Relaxed structures from a DFT study of butanal adsorbed on amorphous Al2O3 with 7.2 OH per nm²

They can include metastable forms and reference structures, such as a clean host or a free molecule. Learned potentials proposed many of the starting structures, and made any amorphous part.

A slab (Al36C4H22O62), relaxed in r2SCAN+rVV10 with the first 52 atoms held:
124
Lattice="10.3634 0 0 -0.0736 10.699 0 0 0 33" pbc="T T F"
H 0.559 4.656 5
H 9.607 0.713 5.199
H 5.632 10.403 5.731
O 0.467 5.129 5.829
O 9.748 10.666 5.761
H 9.216 6.821 6.071
O 5.081 10.394 6.52
H 5.85 3.325 6.611
H 1.074 0.032 6.696
O 8.667 6.339 6.703
O 9.895 2.857 6.856
O 7.309 9.059 6.923
O 7.394 1.112 7.008
O 5.21 2.731 7.013
O 2.407 3.369 7.13
Al 9.449 4.684 7.081
Al 1.776 5.05 7.104
O 2.843 6.349 7.106
Al 8.641 10.293 7.097
O 1.708 0.529 7.281
Al 1.059 2.227 7.485
Al 5.694 1.061 7.626
O 7.882 4.029 7.639
O 9.609 8.793 7.656
Al 5.698 9.097 7.78
Al 8.473 2.212 7.85
Al 8.071 7.673 7.858
O 3.776 9.044 8.201
Al 3.864 3.176 8.336
O 0.419 4.942 8.326
O 9.387 0.712 8.424
Al 3.141 7.388 8.432
O 4.031 1.361 8.509
O 6.329 7.542 8.528
Al 2.936 10.63 8.5
O 5.972 10.427 8.972
Al 6.879 4.149 9.114
O 0.801 2.328 9.245
O 5.134 4.168 9.174
Al 10.305 8.272 9.16
O 1.593 7.613 9.329
O 9.011 7.104 9.36
O 7.605 2.534 9.503
O 2.728 4.054 9.619
Al 0.226 0.58 9.739
O 4.096 6.629 9.674
Al 0.954 4.024 9.782
O 1.936 10.629 9.955
O 7.274 5.504 10.122
Al 5.875 6.843 10.183
O 9.971 9.604 10.252
Al 4.009 4.947 10.604
Al 5.897 10.12 10.643
Al 8.884 5.942 10.72
O 10.046 4.545 10.952
Al 8.032 1.815 11.081
Al 1.994 7.263 11.078
O 9.756 1.322 11.22
O 6.374 8.445 11.201
O 4.395 10.538 11.499
O 6.894 0.562 11.575
O 2.478 5.645 11.567
O 5.233 5.971 11.616
O 0.272 7.424 11.657
Al 2.56 10.391 11.682
O 4.523 3.55 11.75
Al 10.096 9.125 11.896
O 2.751 8.528 12.05
O 7.681 3.12 12.189
O 2.318 1.425 12.337
O 8.602 5.941 12.535
O 0.893 10.217 12.525
Al 0.417 1.196 12.716
Al 6.036 3.34 12.745
Al 3.508 2.588 12.834
Al 9.612 4.364 12.809
Al 7.067 8.478 12.885
Al 5.351 0.229 13.04
O 8.815 8.636 12.96
Al 2.265 5.348 13.309
Al 5.149 6.127 13.321
O 0.28 2.906 13.366
Al 9.963 7.019 13.432
O 5.097 1.913 13.501
O 0.544 5.486 13.524
H 1.223 3.257 13.652
O 2.625 3.73 13.803
O 6.621 9.983 13.784
O 6.037 4.69 13.879
O 3.505 6.553 13.874
O 6.483 7.146 13.854
Al 2.861 8.318 13.913
O 3.894 9.978 13.906
O 9.449 0.888 13.958
O 1.012 8.024 14.148
Al 7.605 5.638 14.318
O 8.656 4.136 14.369
Al 8.049 10.643 14.637
Al 9.183 2.503 14.839
O 8.944 6.798 14.946
H 3.906 10.018 14.88
H 0.912 8.204 15.092
O 7.616 1.564 15.336
H 8.661 7.65 15.34
H 6.763 1.888 15.626
O 2.998 8.569 15.693
O 8.464 9.439 15.822
O 7.006 5.399 16.195
H 3.287 7.821 16.215
O 10.026 2.545 16.354
H 0.531 2.945 16.388
H 5.381 3.434 16.352
H 9.075 9.705 16.512
H 8.862 4.918 16.805
C 7.783 4.911 17.011
C 5.223 3.109 17.383
H 5.67 2.12 17.528
H 4.146 3 17.52
H 5.336 5.088 18.229
H 7.841 3.296 18.288
C 7.314 4.261 18.253
C 5.804 4.112 18.377
H 7.752 4.831 19.086
H 5.569 3.799 19.396

A slab (Al36C4H22O62), relaxed in r2SCAN+rVV10 with the first 52 atoms held:
124
Lattice="10.3634 0 0 -0.0736 10.699 0 0 0 33" pbc="T T F"
H 0.559 4.656 5
H 9.607 0.713 5.199
H 5.632 10.403 5.731
O 0.467 5.129 5.829
O 9.748 10.666 5.761
H 9.216 6.821 6.071
O 5.081 10.394 6.52
H 5.85 3.325 6.611
H 1.074 0.032 6.696
O 8.667 6.339 6.703
O 9.895 2.857 6.856
O 7.309 9.059 6.923
O 7.394 1.112 7.008
O 5.21 2.731 7.013
O 2.407 3.369 7.13
Al 9.449 4.684 7.081
Al 1.776 5.05 7.104
O 2.843 6.349 7.106
Al 8.641 10.293 7.097
O 1.708 0.529 7.281
Al 1.059 2.227 7.485
Al 5.694 1.061 7.626
O 7.882 4.029 7.639
O 9.609 8.793 7.656
Al 5.698 9.097 7.78
Al 8.473 2.212 7.85
Al 8.071 7.673 7.858
O 3.776 9.044 8.201
Al 3.864 3.176 8.336
O 0.419 4.942 8.326
O 9.387 0.712 8.424
Al 3.141 7.388 8.432
O 4.031 1.361 8.509
O 6.329 7.542 8.528
Al 2.936 10.63 8.5
O 5.972 10.427 8.972
Al 6.879 4.149 9.114
O 0.801 2.328 9.245
O 5.134 4.168 9.174
Al 10.305 8.272 9.16
O 1.593 7.613 9.329
O 9.011 7.104 9.36
O 7.605 2.534 9.503
O 2.728 4.054 9.619
Al 0.226 0.58 9.739
O 4.096 6.629 9.674
Al 0.954 4.024 9.782
O 1.936 10.629 9.955
O 7.274 5.504 10.122
Al 5.875 6.843 10.183
O 9.971 9.604 10.252
Al 4.009 4.947 10.604
Al 5.897 10.123 10.642
Al 8.886 5.941 10.721
O 10.042 4.544 10.952
Al 8.033 1.821 11.085
Al 1.992 7.263 11.079
O 9.753 1.32 11.218
O 6.379 8.449 11.194
O 4.394 10.53 11.502
O 6.888 0.57 11.578
O 2.476 5.644 11.562
O 5.233 5.971 11.61
O 0.266 7.42 11.653
Al 2.557 10.392 11.686
O 4.53 3.551 11.752
Al 10.1 9.122 11.897
O 2.745 8.528 12.059
O 7.692 3.126 12.202
O 2.316 1.424 12.333
O 8.598 5.938 12.54
O 0.888 10.22 12.533
Al 0.41 1.201 12.717
Al 3.506 2.59 12.829
Al 6.039 3.336 12.758
Al 9.594 4.359 12.817
Al 7.069 8.481 12.872
Al 5.352 0.232 13.036
O 8.817 8.643 12.967
O 0.271 2.914 13.348
Al 2.262 5.34 13.303
Al 5.145 6.127 13.309
Al 9.955 7.011 13.432
O 5.091 1.91 13.499
O 0.543 5.491 13.524
H 1.203 3.255 13.654
O 2.63 3.73 13.797
O 6.471 7.157 13.839
O 6.617 9.98 13.782
O 6.036 4.696 13.881
O 3.498 6.551 13.864
Al 2.864 8.317 13.927
O 3.885 9.981 13.912
O 9.438 0.895 13.956
O 0.997 8.035 14.156
O 8.656 4.142 14.41
Al 7.603 5.625 14.353
Al 8.043 10.649 14.629
Al 9.192 2.507 14.872
O 8.934 6.8 14.948
H 3.859 10.118 14.872
H 0.752 8.508 14.959
O 7.619 1.559 15.338
H 8.687 7.66 15.342
O 3.069 8.558 15.698
H 6.849 1.864 15.816
O 8.45 9.441 15.827
H 4.387 4.592 16.105
O 6.786 5.653 16.163
O 10.161 2.443 16.294
H 6.641 7.659 16.308
H 2.671 7.886 16.253
H 0.32 3.208 16.533
H 8.977 9.743 16.57
C 6.339 6.67 16.687
H 3.042 5.434 16.872
C 3.868 4.739 17.053
H 3.432 3.781 17.34
H 4.598 7.366 17.536
C 5.376 6.636 17.806
C 4.801 5.266 18.139
H 5.623 4.563 18.297
H 5.89 7.1 18.661
H 4.264 5.341 19.088

A slab (Al36C4H22O62), relaxed in r2SCAN+rVV10 with the first 52 atoms held:
124
Lattice="10.3634 0 0 -0.0736 10.699 0 0 0 33" pbc="T T F"
H 0.559 4.656 5
H 9.607 0.713 5.199
H 5.632 10.403 5.731
O 0.467 5.129 5.829
O 9.748 10.666 5.761
H 9.216 6.821 6.071
O 5.081 10.394 6.52
H 5.85 3.325 6.611
H 1.074 0.032 6.696
O 8.667 6.339 6.703
O 9.895 2.857 6.856
O 7.309 9.059 6.923
O 7.394 1.112 7.008
O 5.21 2.731 7.013
O 2.407 3.369 7.13
Al 9.449 4.684 7.081
Al 1.776 5.05 7.104
O 2.843 6.349 7.106
Al 8.641 10.293 7.097
O 1.708 0.529 7.281
Al 1.059 2.227 7.485
Al 5.694 1.061 7.626
O 7.882 4.029 7.639
O 9.609 8.793 7.656
Al 5.698 9.097 7.78
Al 8.473 2.212 7.85
Al 8.071 7.673 7.858
O 3.776 9.044 8.201
Al 3.864 3.176 8.336
O 0.419 4.942 8.326
O 9.387 0.712 8.424
Al 3.141 7.388 8.432
O 4.031 1.361 8.509
O 6.329 7.542 8.528
Al 2.936 10.63 8.5
O 5.972 10.427 8.972
Al 6.879 4.149 9.114
O 0.801 2.328 9.245
O 5.134 4.168 9.174
Al 10.305 8.272 9.16
O 1.593 7.613 9.329
O 9.011 7.104 9.36
O 7.605 2.534 9.503
O 2.728 4.054 9.619
Al 0.226 0.58 9.739
O 4.096 6.629 9.674
Al 0.954 4.024 9.782
O 1.936 10.629 9.955
O 7.274 5.504 10.122
Al 5.875 6.843 10.183
O 9.971 9.604 10.252
Al 4.009 4.947 10.604
Al 5.899 10.119 10.643
Al 8.885 5.942 10.72
O 10.045 4.544 10.951
Al 8.034 1.815 11.081
Al 1.994 7.262 11.077
O 9.757 1.322 11.22
O 6.372 8.445 11.202
O 4.396 10.54 11.497
O 6.894 0.563 11.574
O 2.478 5.644 11.567
O 5.234 5.968 11.617
O 4.524 3.546 11.749
O 0.272 7.424 11.656
Al 2.561 10.391 11.682
Al 10.097 9.124 11.896
O 2.752 8.528 12.047
O 7.685 3.121 12.191
O 2.321 1.424 12.34
O 8.601 5.94 12.534
O 0.895 10.216 12.523
Al 0.418 1.195 12.716
Al 6.037 3.349 12.739
Al 3.511 2.588 12.837
Al 9.607 4.364 12.81
Al 7.067 8.476 12.886
Al 5.351 0.228 13.036
O 8.814 8.636 12.958
Al 2.263 5.348 13.309
Al 5.149 6.126 13.324
O 0.277 2.906 13.365
Al 9.961 7.018 13.43
O 5.108 1.915 13.506
O 0.541 5.484 13.523
H 1.218 3.258 13.651
O 2.624 3.73 13.8
O 6.62 9.983 13.781
O 6.036 4.689 13.884
O 3.504 6.553 13.872
O 6.482 7.145 13.856
Al 2.86 8.318 13.911
O 3.894 9.981 13.903
O 9.453 0.884 13.957
O 1.012 8.023 14.145
Al 7.6 5.634 14.335
O 8.653 4.135 14.377
Al 8.047 10.645 14.633
Al 9.177 2.498 14.835
O 8.944 6.8 14.944
H 3.905 10.016 14.877
H 0.913 8.198 15.09
O 7.598 1.568 15.335
H 8.664 7.653 15.339
H 6.706 1.919 15.375
O 2.998 8.572 15.69
O 8.466 9.447 15.822
O 7.015 5.471 16.221
H 3.302 7.831 16.212
O 10.025 2.515 16.347
H 0.561 2.839 16.379
H 9.078 9.714 16.509
H 8.835 4.806 16.762
C 7.798 5.025 17.057
H 6.431 2.825 17.8
H 8.158 2.664 18.072
C 7.379 4.659 18.422
C 7.246 3.117 18.468
H 6.434 5.141 18.678
H 8.158 4.96 19.129
H 6.847 1.542 19.89
C 6.966 2.626 19.88
H 6.053 3.069 20.283
H 7.788 2.879 20.553

A slab (Al36C4H22O62), relaxed in r2SCAN+rVV10 with the first 52 atoms held:
124
Lattice="10.3634 0 0 -0.0736 10.699 0 0 0 33" pbc="T T F"
H 0.559 4.656 5
H 9.607 0.713 5.199
H 5.632 10.403 5.731
O 0.467 5.129 5.829
O 9.748 10.666 5.761
H 9.216 6.821 6.071
O 5.081 10.394 6.52
H 5.85 3.325 6.611
H 1.074 0.032 6.696
O 8.667 6.339 6.703
O 9.895 2.857 6.856
O 7.309 9.059 6.923
O 7.394 1.112 7.008
O 5.21 2.731 7.013
O 2.407 3.369 7.13
Al 9.449 4.684 7.081
Al 1.776 5.05 7.104
O 2.843 6.349 7.106
Al 8.641 10.293 7.097
O 1.708 0.529 7.281
Al 1.059 2.227 7.485
Al 5.694 1.061 7.626
O 7.882 4.029 7.639
O 9.609 8.793 7.656
Al 5.698 9.097 7.78
Al 8.473 2.212 7.85
Al 8.071 7.673 7.858
O 3.776 9.044 8.201
Al 3.864 3.176 8.336
O 0.419 4.942 8.326
O 9.387 0.712 8.424
Al 3.141 7.388 8.432
O 4.031 1.361 8.509
O 6.329 7.542 8.528
Al 2.936 10.63 8.5
O 5.972 10.427 8.972
Al 6.879 4.149 9.114
O 0.801 2.328 9.245
O 5.134 4.168 9.174
Al 10.305 8.272 9.16
O 1.593 7.613 9.329
O 9.011 7.104 9.36
O 7.605 2.534 9.503
O 2.728 4.054 9.619
Al 0.226 0.58 9.739
O 4.096 6.629 9.674
Al 0.954 4.024 9.782
O 1.936 10.629 9.955
O 7.274 5.504 10.122
Al 5.875 6.843 10.183
O 9.971 9.604 10.252
Al 4.009 4.947 10.604
Al 5.886 10.123 10.644
Al 8.893 5.933 10.7
O 10.052 4.548 10.946
Al 8.021 1.816 11.084
Al 1.99 7.268 11.086
O 9.744 1.319 11.217
O 6.375 8.447 11.191
O 4.389 10.53 11.511
O 6.892 0.558 11.569
O 2.479 5.648 11.57
O 5.234 5.972 11.621
O 0.266 7.414 11.661
Al 2.552 10.392 11.684
O 4.521 3.563 11.753
Al 10.097 9.117 11.897
O 2.728 8.536 12.073
O 7.648 3.128 12.177
O 2.324 1.411 12.345
O 8.612 5.919 12.513
O 0.874 10.223 12.535
Al 0.398 1.202 12.721
Al 3.505 2.586 12.823
Al 6.019 3.333 12.762
Al 9.665 4.348 12.805
Al 7.068 8.5 12.87
O 8.82 8.609 12.966
Al 5.354 0.224 13.055
O 0.32 2.922 13.281
Al 2.27 5.348 13.312
Al 5.126 6.143 13.324
O 5.085 1.912 13.481
O 0.548 5.501 13.537
Al 9.962 7.029 13.462
H 1.23 3.246 13.636
O 2.665 3.744 13.808
O 6.491 7.141 13.807
O 6.644 9.989 13.772
O 6.046 4.711 13.906
O 3.49 6.569 13.88
O 3.951 9.925 13.936
O 9.424 0.934 13.967
Al 2.849 8.334 13.953
Al 7.64 5.625 14.091
O 0.978 8.041 14.178
O 8.646 4.123 14.35
Al 8.057 10.636 14.662
Al 9.103 2.498 14.908
O 8.856 6.725 14.945
H 4.078 9.964 14.901
H 0.793 8.41 15.051
H 8.582 7.577 15.345
O 7.594 1.512 15.401
O 2.995 8.591 15.722
H 4.851 3.582 15.813
O 8.552 9.377 15.758
H 6.75 1.649 15.858
O 10.192 2.542 16.245
H 2.547 2.65 16.245
O 5.041 0.859 16.338
H 2.975 7.821 16.289
H 2.962 5.15 16.368
H 0.035 3.403 16.61
H 3.153 0.313 16.731
C 3.898 1.131 16.659
H 8.759 9.611 16.663
C 4.414 3.613 16.814
C 3.392 2.499 16.936
H 4.52 5.783 16.909
C 3.793 4.981 17.059
H 5.234 3.439 17.519
H 2.91 2.47 17.924
H 3.405 5.067 18.078

A slab (Al36C4H22O62), relaxed in r2SCAN+rVV10 with the first 52 atoms held:
124
Lattice="10.3634 0 0 -0.0736 10.699 0 0 0 33" pbc="T T F"
H 0.559 4.656 5
H 9.607 0.713 5.199
H 5.632 10.403 5.731
O 0.467 5.129 5.829
O 9.748 10.666 5.761
H 9.216 6.821 6.071
O 5.081 10.394 6.52
H 5.85 3.325 6.611
H 1.074 0.032 6.696
O 8.667 6.339 6.703
O 9.895 2.857 6.856
O 7.309 9.059 6.923
O 7.394 1.112 7.008
O 5.21 2.731 7.013
O 2.407 3.369 7.13
Al 9.449 4.684 7.081
Al 1.776 5.05 7.104
O 2.843 6.349 7.106
Al 8.641 10.293 7.097
O 1.708 0.529 7.281
Al 1.059 2.227 7.485
Al 5.694 1.061 7.626
O 7.882 4.029 7.639
O 9.609 8.793 7.656
Al 5.698 9.097 7.78
Al 8.473 2.212 7.85
Al 8.071 7.673 7.858
O 3.776 9.044 8.201
Al 3.864 3.176 8.336
O 0.419 4.942 8.326
O 9.387 0.712 8.424
Al 3.141 7.388 8.432
O 4.031 1.361 8.509
O 6.329 7.542 8.528
Al 2.936 10.63 8.5
O 5.972 10.427 8.972
Al 6.879 4.149 9.114
O 0.801 2.328 9.245
O 5.134 4.168 9.174
Al 10.305 8.272 9.16
O 1.593 7.613 9.329
O 9.011 7.104 9.36
O 7.605 2.534 9.503
O 2.728 4.054 9.619
Al 0.226 0.58 9.739
O 4.096 6.629 9.674
Al 0.954 4.024 9.782
O 1.936 10.629 9.955
O 7.274 5.504 10.122
Al 5.875 6.843 10.183
O 9.971 9.604 10.252
Al 4.009 4.947 10.604
Al 5.891 10.122 10.64
Al 8.893 5.939 10.706
O 10.062 4.555 10.963
Al 8.012 1.82 11.09
Al 1.979 7.265 11.087
O 9.743 1.339 11.196
O 6.373 8.445 11.185
O 4.388 10.533 11.486
O 6.894 0.549 11.577
O 2.466 5.643 11.566
O 5.233 5.97 11.623
O 0.255 7.42 11.669
Al 2.555 10.387 11.695
O 4.503 3.573 11.774
Al 10.091 9.123 11.898
O 2.724 8.526 12.069
O 7.623 3.119 12.189
O 2.298 1.433 12.306
O 8.614 5.927 12.521
O 0.874 10.229 12.53
Al 0.399 1.211 12.685
Al 3.483 2.584 12.825
Al 6.002 3.334 12.781
Al 9.691 4.387 12.82
Al 7.052 8.497 12.864
Al 5.324 0.231 13.04
O 8.805 8.634 12.971
O 0.294 2.918 13.341
Al 2.268 5.353 13.311
Al 5.117 6.143 13.329
O 5.062 1.912 13.495
Al 9.96 7.066 13.495
O 0.556 5.542 13.56
H 1.258 3.249 13.659
O 2.596 3.726 13.795
O 6.484 7.14 13.8
O 6.591 9.974 13.778
O 9.375 0.907 13.864
O 6.04 4.712 13.921
O 3.476 6.567 13.87
O 3.841 10.03 13.872
Al 2.825 8.339 13.956
Al 7.633 5.624 14.092
O 0.952 8.104 14.222
O 8.669 4.137 14.362
Al 8.034 10.629 14.605
Al 9.172 2.487 14.799
H 3.784 10.121 14.843
O 8.827 6.741 14.949
H 0.696 8.749 14.911
O 7.618 1.545 15.329
H 8.541 7.588 15.352
O 3.135 8.643 15.671
O 8.518 9.446 15.79
H 6.942 1.783 15.963
O 10.211 2.258 16.174
H 0.385 0.399 16.271
H 2.59 8.242 16.347
O 0.286 10.132 16.414
H 0.397 2.959 16.523
H 0.155 7.316 16.628
C 9.347 9.817 16.878
H 9.003 0.018 17.349
C 0.161 7.656 17.666
H 1.126 8.139 17.844
H 8.444 8.202 17.925
C 9.424 8.688 17.902
H 9.444 5.913 18.367
H 0.836 5.746 18.451
C 0.01 6.448 18.58
H 9.575 9.133 18.89
H -0.012 6.745 19.631
